Relaxed structures from a DFT study of Y on Al's site next to a vacancy of Al in AlN (P63mc)

They can include metastable forms and reference structures, such as a clean host or a free molecule. Learned potentials proposed many of the starting structures, and made any amorphous part.

A periodic cell (Al78N80Y, charge -1, net moment 2 μB), relaxed in HSE06:
159
Lattice="-12.4285 0 0 6.2142 -5.3817 9.9579 -1.5536 13.4542 0" pbc="T T T"
Al -9.322 1.79 -0.001
Al -6.216 1.768 0.002
Al -3.083 1.751 0.007
Al -7.741 4.442 0.03
Al -10.862 4.491 0.005
Al -12.399 7.177 0.006
Al -9.347 7.211 0.047
Al -10.883 9.881 -0.001
Al -7.819 9.895 0.046
Al -4.615 9.865 0.031
Al -1.536 9.877 0
Al -6.217 12.542 0.003
Al -3.09 12.548 0.004
N -4.669 4.177 1.8
N -2.869 7.334 1.803
N -10.868 -0.874 1.897
N -7.802 -0.88 1.9
N -4.662 -0.904 1.903
N -1.54 -0.909 1.907
N -6.247 1.726 1.901
N -3.073 1.728 1.905
N -9.329 1.804 1.901
N 0.004 1.791 1.902
N -10.879 4.481 1.911
N -7.761 4.487 1.921
N -1.56 4.484 1.896
N -9.427 7.194 1.92
N 0.028 7.181 1.901
N -6.592 7.403 1.914
N -10.886 9.883 1.902
N -4.66 9.863 1.919
N -1.516 9.924 1.899
N -7.843 9.968 1.919
Y -4.788 6.342 2.074
Al -10.872 0.908 2.498
Al -7.798 0.889 2.503
Al -4.657 0.887 2.484
Al -1.531 0.875 2.503
Al -6.23 3.509 2.489
Al -3.096 3.523 2.475
Al -9.325 3.588 2.5
Al -0.007 3.583 2.491
Al -10.908 6.272 2.512
Al -7.882 6.315 2.496
Al -1.518 6.297 2.479
Al -9.337 8.983 2.503
Al -3.054 9.023 2.49
Al 0.002 8.972 2.484
Al -6.304 9.065 2.495
Al -10.888 11.666 2.496
Al -7.797 11.717 2.504
Al -4.658 11.663 2.493
Al -1.53 11.684 2.5
N -9.328 -1.79 4.4
N -6.221 -1.77 4.402
N -3.105 -1.784 4.39
N 0.011 -1.787 4.402
N -7.78 0.901 4.403
N -4.658 0.897 4.385
N -1.539 0.897 4.405
N 1.556 0.898 4.397
N -9.328 3.581 4.399
N -6.22 3.578 4.386
N -3.108 3.581 4.377
N -0.004 3.579 4.397
N -7.807 6.272 4.407
N -4.677 6.286 4.437
N -1.556 6.279 4.384
N 1.536 6.275 4.407
N -9.327 8.974 4.402
N -6.227 9.014 4.409
N -3.103 8.983 4.39
N -0.003 8.966 4.388
Al -6.23 7.188 4.944
Al -7.775 -0.891 4.988
Al -4.658 -0.891 4.985
Al -1.55 -0.899 4.98
Al 1.556 -0.885 5.011
Al -9.33 1.793 5.01
Al -6.212 1.792 4.978
Al -3.105 1.796 4.972
Al 0.014 1.788 5.008
Al -7.768 4.484 4.974
Al -4.664 4.499 4.962
Al -1.564 4.486 4.966
Al 1.549 4.483 4.981
Al -9.339 7.177 4.993
Al -3.127 7.172 4.962
Al -0.013 7.174 4.988
Al -7.779 9.885 4.991
Al -4.661 9.874 4.978
Al -1.55 9.866 4.981
Al 1.546 9.864 4.98
N -6.22 -3.58 6.888
N -3.103 -3.582 6.88
N 0.005 -3.598 6.875
N 3.106 -3.603 6.872
N -7.76 -0.902 6.876
N -4.652 -0.895 6.884
N -1.55 -0.901 6.869
N 1.559 -0.897 6.907
N -6.2 1.793 6.869
N -3.099 1.798 6.866
N 0.025 1.782 6.92
N 3.108 1.792 6.907
N -7.759 4.484 6.873
N -4.659 4.476 6.877
N -1.559 4.482 6.865
N 1.554 4.483 6.871
N -9.33 7.172 6.888
N -6.228 7.188 6.869
N -3.103 7.179 6.874
N -0.003 7.169 6.888
Al -1.54 0.899 7.445
Al -0.002 3.58 7.448
Al -4.668 6.282 7.432
Al -6.207 -1.79 7.477
Al -3.098 -1.792 7.476
Al -0.002 -1.804 7.457
Al 3.122 -1.809 7.461
Al -7.75 0.892 7.459
Al -4.647 0.901 7.47
Al -6.209 3.585 7.463
Al -3.107 3.588 7.467
Al 3.112 3.597 7.457
Al -7.765 6.281 7.458
Al -1.562 6.275 7.468
Al 1.551 6.271 7.477
Al -6.215 8.973 7.459
Al -3.107 8.966 7.462
Al 0.001 8.963 7.473
Al 3.108 8.965 7.472
Al 1.568 0.889 7.621
N 3.173 -1.876 9.338
N -0.011 -1.835 9.341
N -1.758 0.783 9.312
N 4.75 0.879 9.336
N 3.131 3.616 9.341
N -0.013 3.839 9.314
N -4.656 -4.482 9.363
N -1.562 -4.488 9.362
N 1.559 -4.5 9.374
N 4.683 -4.508 9.368
N -6.194 -1.799 9.375
N -3.101 -1.802 9.377
N -4.645 0.899 9.364
N -6.207 3.588 9.367
N -3.116 3.598 9.374
N -7.756 6.281 9.361
N -4.667 6.283 9.351
N -1.571 6.296 9.367
N 1.565 6.28 9.379
N 1.751 0.776 9.471
Al 1.6 -1.012 9.889
Al 4.669 -0.902 9.944
Al 3.217 1.809 9.891
Al -6.211 7.182 9.95
Al -6.206 -3.59 9.956
Al -3.125 7.183 9.954

A periodic cell (Al78N80Y, charge -1, net moment 2 μB), relaxed in HSE06:
159
Lattice="-12.4285 0 0 6.2142 -5.3817 9.9579 -1.5536 13.4542 0" pbc="T T T"
Al -12.431 1.838 0.011
Al -9.306 1.848 0.006
Al -6.22 1.79 0.002
Al -10.878 4.495 0.003
Al -9.297 7.147 0.003
Al -4.657 9.871 0.004
Al -9.215 12.529 0.021
Al -3.124 12.546 0.014
Al -6.196 12.554 0.019
Y -12.266 12.504 0.34
N -7.671 -0.843 1.842
N -10.874 9.614 1.789
N -4.653 -0.901 1.911
N -1.595 -0.898 1.913
N -9.341 1.805 1.909
N -6.218 1.815 1.901
N -3.111 1.797 1.902
N -0.02 1.836 1.912
N -10.877 4.5 1.905
N -7.762 4.49 1.899
N -4.661 4.489 1.89
N -1.566 4.499 1.891
N -9.307 7.166 1.904
N -6.207 7.177 1.895
N -3.114 7.176 1.893
N -0.006 7.182 1.899
N -7.755 9.864 1.895
N -4.663 9.868 1.906
N -1.571 9.878 1.905
N 1.406 -0.821 2.496
Al -7.786 0.858 2.471
Al -4.677 0.894 2.477
Al -1.552 0.897 2.495
Al -9.317 3.599 2.491
Al -6.213 3.588 2.483
Al -3.112 3.587 2.479
Al -0.013 3.617 2.492
Al -10.872 6.291 2.491
Al -7.751 6.276 2.492
Al -4.662 6.276 2.486
Al -1.564 6.283 2.479
Al -9.269 8.959 2.506
Al -6.211 8.97 2.492
Al -3.122 8.965 2.49
Al -0.053 8.974 2.514
Al -7.807 11.68 2.477
Al -4.685 11.663 2.505
Al -10.903 0.996 2.627
Al -1.661 11.642 2.623
N -6.217 -1.794 4.391
N -3.134 -1.793 4.404
N -7.775 0.915 4.389
N -4.667 0.899 4.385
N -1.554 0.899 4.4
N -9.312 3.616 4.392
N -6.215 3.594 4.384
N -3.105 3.589 4.38
N -0.01 3.619 4.392
N -7.756 6.29 4.393
N -4.663 6.275 4.39
N -1.554 6.286 4.376
N 1.558 6.29 4.389
N -9.32 8.968 4.39
N -6.218 8.968 4.396
N -3.121 8.957 4.385
N -0.015 8.971 4.396
N -0.12 -1.854 4.492
N 1.545 1.028 4.493
N -9.322 -1.807 4.64
Al 1.496 -0.867 4.64
Al -7.744 -0.869 4.967
Al -4.676 -0.895 4.979
Al -1.6 -0.89 5.026
Al -9.303 1.829 5.013
Al -6.219 1.798 4.965
Al -3.113 1.791 4.968
Al -0.028 1.835 5.02
Al -7.761 4.497 4.979
Al -4.66 4.477 4.965
Al -1.56 4.498 4.971
Al 1.555 4.494 4.98
Al -9.312 7.174 4.986
Al -6.207 7.18 5.002
Al -3.107 7.174 4.969
Al -0.001 7.172 4.978
Al -1.579 9.841 5.028
Al 1.547 9.821 5.005
Al -7.769 9.877 4.986
Al -4.665 9.869 4.984
N 1.546 -0.896 6.814
N -6.216 -3.586 6.88
N -3.1 -3.582 6.876
N 0.002 -3.611 6.908
N 3.11 -3.608 6.899
N -7.761 -0.888 6.88
N -4.665 -0.897 6.884
N -1.57 -0.888 6.909
N -6.211 1.791 6.87
N -3.106 1.782 6.866
N -0.017 1.811 6.906
N 3.123 1.809 6.902
N -7.763 4.487 6.874
N -4.65 4.458 6.855
N -1.546 4.487 6.865
N 1.56 4.49 6.88
N -9.31 7.179 6.879
N -6.192 7.172 6.913
N -3.082 7.18 6.852
N 0.014 7.175 6.868
Al 0.017 -1.787 7.426
Al 3.083 -1.779 7.42
Al 1.554 0.876 7.417
Al -6.214 3.584 7.447
Al -3.086 3.571 7.442
Al -4.61 6.254 7.445
Al -6.22 -1.79 7.472
Al -3.112 -1.791 7.481
Al -7.764 0.9 7.47
Al -4.66 0.898 7.464
Al -1.555 0.898 7.482
Al 0.006 3.597 7.478
Al 3.111 3.594 7.477
Al -7.763 6.275 7.495
Al -1.537 6.278 7.461
Al 1.563 6.283 7.473
Al -6.208 8.986 7.489
Al -3.112 8.962 7.479
Al 0 8.959 7.489
Al 3.117 8.968 7.486
N 3.106 -1.794 9.348
N 1.554 0.884 9.345
N -3.039 3.52 9.332
N -6.213 3.586 9.346
N -4.411 6.135 9.28
N -1.476 6.257 9.341
N -1.564 -4.487 9.365
N 1.557 -4.49 9.383
N 4.67 -4.484 9.385
N -4.653 -4.331 9.353
N -6.227 -1.758 9.37
N -3.095 -1.753 9.378
N 0.005 -1.802 9.351
N -4.657 0.906 9.37
N -1.535 0.89 9.376
N 4.662 0.906 9.37
N 0.02 3.583 9.372
N 3.092 3.566 9.373
N -7.86 6.212 9.364
N 1.551 6.277 9.367
Al 1.552 -0.905 9.936
Al 4.646 -0.887 9.946
Al 0.016 1.79 9.946
Al 3.094 1.78 9.943
Al -4.582 4.406 9.858
Al -1.53 4.478 9.949
Al 3.109 -3.583 9.956
Al -1.53 -0.895 9.951
Al -6.213 1.798 9.953
Al 4.634 4.456 9.954

A periodic cell (Al78N80Y, charge -2, net moment 1 μB), relaxed in HSE06:
159
Lattice="-12.4285 0 0 6.2142 -5.3817 9.9579 -1.5536 13.4542 0" pbc="T T T"
Al -3.082 1.748 0.006
Al -6.218 1.764 0.002
Al -7.742 4.435 0.035
Al -10.862 4.496 0.003
Al -12.398 7.182 0.002
Al -9.34 7.224 0.041
Al -7.744 9.877 0.001
N -4.675 4.159 1.796
N -2.858 7.344 1.799
N -10.866 -0.873 1.89
N -7.805 -0.881 1.899
N -4.662 -0.902 1.901
N -1.533 -0.904 1.906
N -6.251 1.722 1.901
N -3.072 1.727 1.903
N -9.333 1.801 1.894
N 0.006 1.795 1.894
N -10.879 4.483 1.906
N -7.768 4.476 1.923
N -1.564 4.487 1.89
N -9.412 7.185 1.912
N 0.033 7.181 1.895
N -10.878 9.88 1.9
N -4.657 9.869 1.915
N -1.511 9.929 1.895
N -7.83 9.959 1.903
Y -4.782 6.338 2.051
N -6.558 7.359 2.202
Al -10.874 0.907 2.494
Al -7.802 0.886 2.5
Al -4.659 0.885 2.48
Al -1.527 0.877 2.499
Al -6.234 3.506 2.494
Al -3.099 3.523 2.474
Al -9.331 3.582 2.501
Al -0.009 3.586 2.487
Al -10.902 6.275 2.509
Al -1.518 6.302 2.477
Al -9.314 8.978 2.492
Al -3.059 9.032 2.478
Al 0.005 8.973 2.477
Al -6.293 9.072 2.509
Al -10.887 11.663 2.492
Al -7.796 11.705 2.488
Al -4.655 11.661 2.479
Al -1.528 11.685 2.495
Al -7.896 6.289 2.553
N -9.331 -1.79 4.398
N -6.226 -1.764 4.394
N -3.1 -1.773 4.384
N 0.013 -1.785 4.398
N -7.784 0.903 4.402
N -4.66 0.899 4.382
N -1.536 0.902 4.401
N 1.552 0.897 4.392
N -9.336 3.571 4.396
N -6.225 3.575 4.389
N -3.108 3.578 4.371
N -0.005 3.582 4.384
N -4.659 6.273 4.437
N -1.554 6.28 4.378
N 1.528 6.276 4.401
N -9.326 8.972 4.399
N -3.102 8.987 4.385
N -0.003 8.966 4.384
N -6.224 9.057 4.437
N -7.853 6.239 4.456
Al -6.241 7.191 4.84
Al -7.777 -0.89 4.983
Al -4.659 -0.892 4.975
Al -1.548 -0.893 4.973
Al 1.554 -0.883 5.01
Al -9.338 1.79 5.014
Al -6.214 1.791 4.978
Al -3.104 1.798 4.968
Al 0.015 1.8 5.014
Al -7.78 4.467 4.996
Al -4.663 4.499 4.962
Al -1.563 4.486 4.97
Al 1.543 4.483 4.987
Al -9.355 7.175 5.01
Al -3.127 7.171 4.959
Al -0.016 7.172 4.99
Al -7.782 9.893 4.993
Al -4.655 9.885 4.98
Al -1.55 9.866 4.976
Al 1.547 9.862 4.974
N -6.23 7.189 6.83
N -6.228 -3.573 6.891
N -3.096 -3.575 6.883
N 0.006 -3.596 6.872
N 3.104 -3.601 6.869
N -7.763 -0.899 6.873
N -4.653 -0.894 6.878
N -1.549 -0.897 6.863
N 1.557 -0.894 6.907
N -6.201 1.791 6.868
N -3.1 1.799 6.861
N 0.025 1.79 6.912
N 3.104 1.79 6.909
N -7.76 4.473 6.886
N -4.662 4.472 6.875
N -1.566 4.485 6.854
N 1.558 4.486 6.862
N -9.34 7.178 6.899
N -3.101 7.183 6.87
N -0.005 7.169 6.888
Al -1.534 0.909 7.432
Al -7.762 6.285 7.436
Al -4.677 6.288 7.409
Al -6.215 8.966 7.432
Al -6.209 -1.786 7.475
Al -3.097 -1.787 7.472
Al -0.004 -1.803 7.454
Al 3.12 -1.808 7.458
Al -7.754 0.895 7.458
Al -4.645 0.903 7.465
Al -6.208 3.585 7.469
Al -3.102 3.594 7.468
Al -0.003 3.598 7.537
Al 3.101 3.6 7.466
Al -1.563 6.268 7.478
Al 1.545 6.262 7.495
Al -3.106 8.965 7.461
Al 0 8.96 7.473
Al 3.105 8.966 7.475
Al 1.555 0.899 7.627
N -4.657 -4.48 9.348
N 3.176 -1.88 9.334
N -0.014 -1.838 9.338
N -1.767 0.768 9.298
N 4.75 0.883 9.333
N 3.124 3.623 9.343
N -0.013 3.784 9.325
N -7.752 6.287 9.348
N -4.671 6.288 9.338
N -1.566 -4.481 9.36
N 1.559 -4.495 9.373
N 4.687 -4.499 9.369
N -6.193 -1.791 9.372
N -3.104 -1.798 9.374
N -4.641 0.902 9.359
N -6.205 3.591 9.371
N -3.112 3.604 9.37
N -1.587 6.319 9.37
N 1.578 6.303 9.388
N 1.757 0.761 9.477
Al -6.203 -3.586 9.947
Al -3.113 -3.591 9.948
Al 1.601 -1.023 9.889
Al 4.666 -0.898 9.941
Al 3.213 1.822 9.888
Al 4.669 4.5 9.95
Al -6.211 7.183 9.938
Al -3.128 7.183 9.948
Al -4.657 4.504 9.951
Al 1.523 4.463 9.954
Al -0.003 7.152 9.953
Al 3.127 7.168 9.956

A periodic cell (Al78N80Y, charge -2, net moment 1 μB), relaxed in HSE06:
159
Lattice="-12.4285 0 0 6.2142 -5.3817 9.9579 -1.5536 13.4542 0" pbc="T T T"
Al -12.479 1.797 0.039
Al -9.261 1.808 0.043
Al -10.863 4.467 0.008
Al -12.414 7.157 0.006
Al -9.318 7.161 0.006
Al -7.785 9.873 0
Al -9.349 12.529 0.002
Al -6.244 12.558 0.007
N -1.799 -0.724 1.804
N -1.534 9.544 1.797
N -7.676 -0.891 1.903
N -4.689 -0.888 1.904
N -6.216 1.803 1.899
N -0.004 1.801 1.924
N -9.256 1.885 1.917
N -3.145 1.857 1.893
N -10.859 4.47 1.912
N -7.744 4.513 1.893
N -4.681 4.486 1.889
N -1.557 4.478 1.893
N -3.14 7.108 1.893
N 0.039 7.101 1.903
N -9.312 7.162 1.909
N -6.211 7.183 1.892
N -10.873 9.858 1.92
N -7.761 9.858 1.912
N -4.647 9.873 1.895
Y -1.428 11.721 2.048
N -10.546 -0.682 2.223
Al -7.766 0.884 2.494
Al -4.666 0.904 2.481
Al -1.609 0.957 2.496
Al -9.282 3.633 2.511
Al -6.218 3.586 2.492
Al -3.126 3.618 2.489
Al -0.003 3.599 2.497
Al -10.85 6.254 2.506
Al -7.752 6.292 2.497
Al -4.684 6.263 2.494
Al -1.554 6.271 2.478
Al -3.11 8.904 2.469
Al 0.03 8.891 2.483
Al -9.32 8.96 2.492
Al -6.203 8.97 2.487
Al -10.755 11.676 2.516
Al -7.745 11.656 2.499
Al -4.695 11.686 2.481
Al -10.8 1.016 2.555
N -9.242 -1.83 4.441
N -6.188 -1.797 4.402
N -3.104 -1.789 4.383
N -0.004 -1.798 4.438
N -7.761 0.896 4.4
N -4.656 0.901 4.388
N -1.56 0.919 4.397
N -9.3 3.617 4.412
N -6.217 3.59 4.394
N -3.111 3.599 4.387
N -0.009 3.611 4.394
N -7.757 6.281 4.395
N -4.672 6.277 4.39
N -1.558 6.279 4.378
N 1.566 6.277 4.406
N -9.306 8.949 4.397
N -6.203 8.961 4.393
N -3.105 8.958 4.369
N 0.01 8.955 4.385
N 1.56 0.998 4.46
Al 1.58 -0.881 4.832
Al -7.739 -0.901 5.001
Al -4.645 -0.896 4.983
Al -1.531 -0.899 4.963
Al -9.298 1.818 5.005
Al -6.21 1.793 4.978
Al -3.111 1.805 4.987
Al -0.01 1.819 5
Al -7.753 4.505 5.018
Al -4.663 4.489 4.988
Al -1.563 4.497 4.987
Al 1.555 4.485 4.987
Al -9.304 7.166 5.01
Al -6.215 7.169 5.015
Al -3.113 7.176 4.978
Al -0.004 7.172 4.978
Al -7.759 9.863 4.972
Al -4.643 9.869 4.96
Al -1.549 9.878 4.958
Al 1.564 9.851 4.982
N 1.569 -0.889 6.827
N -6.21 -3.589 6.864
N -3.096 -3.588 6.858
N 0.001 -3.602 6.873
N 3.103 -3.599 6.88
N -7.746 -0.896 6.899
N -4.652 -0.902 6.884
N -1.559 -0.887 6.876
N -6.206 1.782 6.874
N -3.112 1.799 6.883
N -0.013 1.805 6.895
N 3.126 1.793 6.89
N -7.762 4.489 6.914
N -4.662 4.477 6.861
N -1.564 4.487 6.884
N 1.545 4.477 6.876
N -9.315 7.169 6.908
N -6.229 7.164 6.913
N -3.111 7.181 6.858
N -0.013 7.17 6.867
Al 0.017 -1.79 7.408
Al 3.1 -1.789 7.432
Al 1.554 0.887 7.433
Al -6.204 8.956 7.432
Al -6.203 -1.804 7.475
Al -3.094 -1.8 7.464
Al -7.758 0.897 7.478
Al -4.655 0.891 7.473
Al -1.559 0.898 7.47
Al -6.197 3.581 7.464
Al -3.121 3.597 7.493
Al -0.012 3.594 7.482
Al 3.1 3.583 7.467
Al -4.66 6.274 7.54
Al -1.574 6.284 7.483
Al 1.537 6.274 7.459
Al -3.104 8.96 7.467
Al -0.005 8.962 7.463
Al 3.109 8.975 7.455
Al -7.761 6.278 7.631
N 4.641 -4.452 9.34
N -4.655 -4.218 9.299
N 0.001 -1.801 9.338
N 3.1 -1.785 9.348
N 1.535 0.876 9.345
N -6.19 3.543 9.341
N 3.047 3.516 9.341
N -4.512 6.189 9.329
N 1.469 6.266 9.335
N -1.544 -4.488 9.37
N 1.55 -4.483 9.367
N -6.215 -1.793 9.379
N -3.09 -1.788 9.365
N -4.651 0.872 9.37
N -1.552 0.891 9.368
N 4.663 0.89 9.376
N -3.1 3.549 9.386
N -0.013 3.586 9.376
N -1.541 6.279 9.369
N 4.456 6.164 9.482
Al -1.536 -0.895 9.946
Al 1.541 -0.904 9.939
Al 4.652 -0.9 9.95
Al -0.001 1.793 9.945
Al 4.633 4.369 9.887
Al 1.549 4.486 9.944
Al 2.992 7.196 9.893
Al -0.001 -3.589 9.951
Al 3.09 -3.572 9.95
Al 3.084 1.756 9.952
Al -4.666 4.516 9.955

A periodic cell (Al78N80Y, charge -3), relaxed in HSE06:
159
Lattice="-12.4285 0 0 6.2142 -5.3817 9.9579 -1.5536 13.4542 0" pbc="T T T"
Al -12.423 1.821 0.015
Al -9.307 1.835 0.007
Al -6.223 1.784 0.006
Al -10.88 4.495 0.011
Al -7.75 4.485 0.003
Al -12.424 7.188 0.016
Al -9.301 7.153 0.021
Al -10.789 9.773 0.001
Al -1.569 9.836 0.003
Al -4.657 9.872 0.009
Al -9.204 12.528 0.005
Al -3.109 12.543 0.018
Al -6.192 12.551 0.022
Y -12.204 12.441 0.403
N -7.648 -0.801 1.809
N -10.89 9.694 1.804
N -4.655 -0.908 1.913
N -1.604 -0.902 1.915
N -9.341 1.814 1.91
N -6.213 1.824 1.904
N -3.113 1.79 1.886
N -0.029 1.848 1.914
N -10.877 4.5 1.912
N -7.763 4.492 1.905
N -4.661 4.493 1.869
N -1.574 4.495 1.877
N -9.298 7.154 1.913
N -6.212 7.18 1.901
N -3.117 7.18 1.898
N -0.024 7.157 1.908
N -7.769 9.864 1.894
N -4.668 9.864 1.911
N -1.57 9.875 1.906
N 1.373 -0.787 2.514
Al -7.781 0.866 2.472
Al -4.676 0.891 2.468
Al -1.555 0.895 2.488
Al -9.317 3.602 2.497
Al -6.207 3.595 2.471
Al -3.116 3.583 2.451
Al -0.023 3.626 2.485
Al -10.875 6.304 2.489
Al -7.759 6.283 2.498
Al -4.664 6.275 2.471
Al -1.565 6.277 2.472
Al -9.364 9.001 2.473
Al -6.231 8.975 2.494
Al -3.112 8.968 2.493
Al 0.024 8.997 2.475
Al -7.833 11.681 2.473
Al -4.69 11.659 2.509
Al -10.915 1.013 2.626
Al -1.663 11.64 2.624
N -6.22 -1.794 4.386
N -3.133 -1.793 4.408
N -7.774 0.916 4.388
N -4.666 0.897 4.38
N -1.553 0.897 4.399
N -9.31 3.616 4.399
N -6.214 3.594 4.376
N -3.106 3.584 4.363
N -0.012 3.617 4.39
N -7.753 6.286 4.398
N -4.663 6.274 4.379
N -1.558 6.279 4.374
N 1.559 6.286 4.392
N -9.319 8.962 4.385
N -6.22 8.968 4.398
N -3.124 8.959 4.39
N -0.016 8.965 4.387
N -0.115 -1.857 4.49
N 1.551 1.034 4.493
Al 1.552 -0.895 4.577
N -9.324 -1.798 4.899
Al -7.773 -0.887 4.981
Al -4.685 -0.899 4.979
Al -1.587 -0.896 5.029
Al -9.301 1.821 5.02
Al -6.221 1.795 4.964
Al -3.114 1.789 4.964
Al -0.021 1.827 5.023
Al -7.757 4.497 4.981
Al -4.658 4.475 4.954
Al -1.564 4.494 4.966
Al 1.554 4.494 4.979
Al -9.312 7.185 4.981
Al -6.206 7.18 4.999
Al -3.106 7.174 4.96
Al 0 7.183 4.967
Al -1.562 9.839 5.02
Al -7.785 9.875 4.979
Al -4.668 9.868 4.986
Al 1.548 9.857 4.984
N -4.648 4.458 6.835
N -3.08 7.181 6.841
N 3.109 -3.68 6.911
N -6.212 -3.59 6.885
N -3.107 -3.586 6.88
N 0.002 -3.61 6.907
N -4.659 -0.897 6.885
N -1.586 -0.889 6.912
N -7.699 -0.848 6.906
N 1.469 -0.848 6.895
N -6.203 1.803 6.868
N -3.109 1.783 6.862
N -0.028 1.825 6.91
N 3.123 1.812 6.91
N -7.759 4.486 6.875
N -1.554 4.485 6.859
N 1.558 4.488 6.882
N -9.298 7.164 6.883
N -6.185 7.166 6.907
N 0.009 7.161 6.864
Al 3.068 -1.775 7.098
Al 0.004 -1.783 7.448
Al 1.542 0.888 7.443
Al -4.602 6.246 7.447
Al -6.216 -1.789 7.483
Al -3.117 -1.793 7.484
Al -7.754 0.907 7.484
Al -4.662 0.898 7.467
Al -1.558 0.899 7.485
Al -6.204 3.59 7.456
Al -3.095 3.574 7.453
Al -0.001 3.604 7.481
Al 3.114 3.595 7.48
Al -7.751 6.273 7.506
Al -1.539 6.274 7.455
Al 1.565 6.285 7.47
Al -6.209 8.972 7.504
Al -3.109 8.964 7.471
Al 0.003 8.951 7.489
Al 3.113 8.96 7.489
N 3.109 -1.799 9.305
N -3.034 3.514 9.328
N -6.215 3.585 9.34
N -4.378 6.111 9.259
N -1.462 6.252 9.331
N -1.564 -4.484 9.351
N 1.549 -4.499 9.387
N 4.68 -4.494 9.391
N -4.646 -4.373 9.374
N -6.214 -1.772 9.38
N -3.101 -1.76 9.382
N -0.014 -1.81 9.37
N -4.657 0.903 9.372
N -1.538 0.887 9.379
N 1.552 0.906 9.367
N 4.665 0.915 9.381
N 0.018 3.588 9.375
N 3.093 3.573 9.376
N -7.837 6.214 9.376
N 1.559 6.277 9.367
Al 3.111 -3.564 9.916
Al 1.57 -0.915 9.88
Al 4.628 -0.902 9.907
Al 0.01 1.794 9.955
Al 3.098 1.785 9.951
Al -1.541 4.478 9.956
